Relaxed point defects in Ca3Sr4Pd17 (P-43m)

Each is one defect in a periodic cell, named by the atoms that it adds and removes. Nearby atoms may have rearranged, and its site needn't be the most stable one. Unless it was free, the lattice is the bulk crystal's, which may come from another functional.

One Pd vacancy (Ca6Pd33Sr8), relaxed in r2SCAN:
47
Lattice="7.7168 7.7168 0 7.7168 0 7.7168 -15.4337 -15.4337 -15.4337" pbc="T T T"
Ca -11.575 -11.575 -15.375
Sr -13.735 -13.735 -13.735
Sr -9.416 -9.416 -13.735
Pd -10.62 -12.531 -12.531
Pd -6.71 -8.724 -12.482
Ca -11.575 -15.375 -11.575
Ca -7.776 -11.575 -11.575
Pd -10.62 -10.62 -10.62
Pd -8.697 -8.697 -10.617
Pd -6.737 -6.737 -10.617
Pd -4.814 -4.814 -10.62
Sr -5.909 -9.525 -9.525
Sr -9.416 -13.735 -9.416
Pd -6.71 -12.482 -8.724
Pd -8.697 -10.617 -8.697
Pd -2.952 -8.724 -8.724
Pd -4.817 -6.737 -8.697
Ca -3.858 -3.858 -7.776
Pd -7.717 -7.717 -7.717
Pd -6.737 -10.617 -6.737
Pd -4.817 -8.697 -6.737
Pd -2.952 -6.71 -6.71
Pd -1.007 -4.765 -6.71
Sr -5.909 -5.909 -5.909
Sr -1.808 -1.808 -5.909
Pd -4.814 -10.62 -4.814
Pd -1.007 -6.71 -4.765
Pd -2.91 -4.807 -4.807
Pd 0.98 -0.98 -4.817
Ca -3.858 -7.776 -3.858
Ca 0.059 -3.858 -3.858
Pd -1.007 -1.007 -2.952
Pd 1.007 1.007 -2.952
Pd -2.91 -2.91 -2.91
Pd 2.91 2.91 -2.91
Sr -1.808 -5.909 -1.808
Sr 1.699 -1.699 -1.699
Pd 0.98 -4.817 -0.98
Pd -1.007 -2.952 -1.007
Pd 4.817 -0.98 -0.98
Pd 2.952 1.007 -1.007
Pd 1.007 -2.952 1.007
Pd 2.952 -1.007 1.007
Pd 4.817 0.98 0.98
Pd 6.737 2.9 0.98
Pd 2.91 -2.91 2.91
Pd 6.737 0.98 2.9
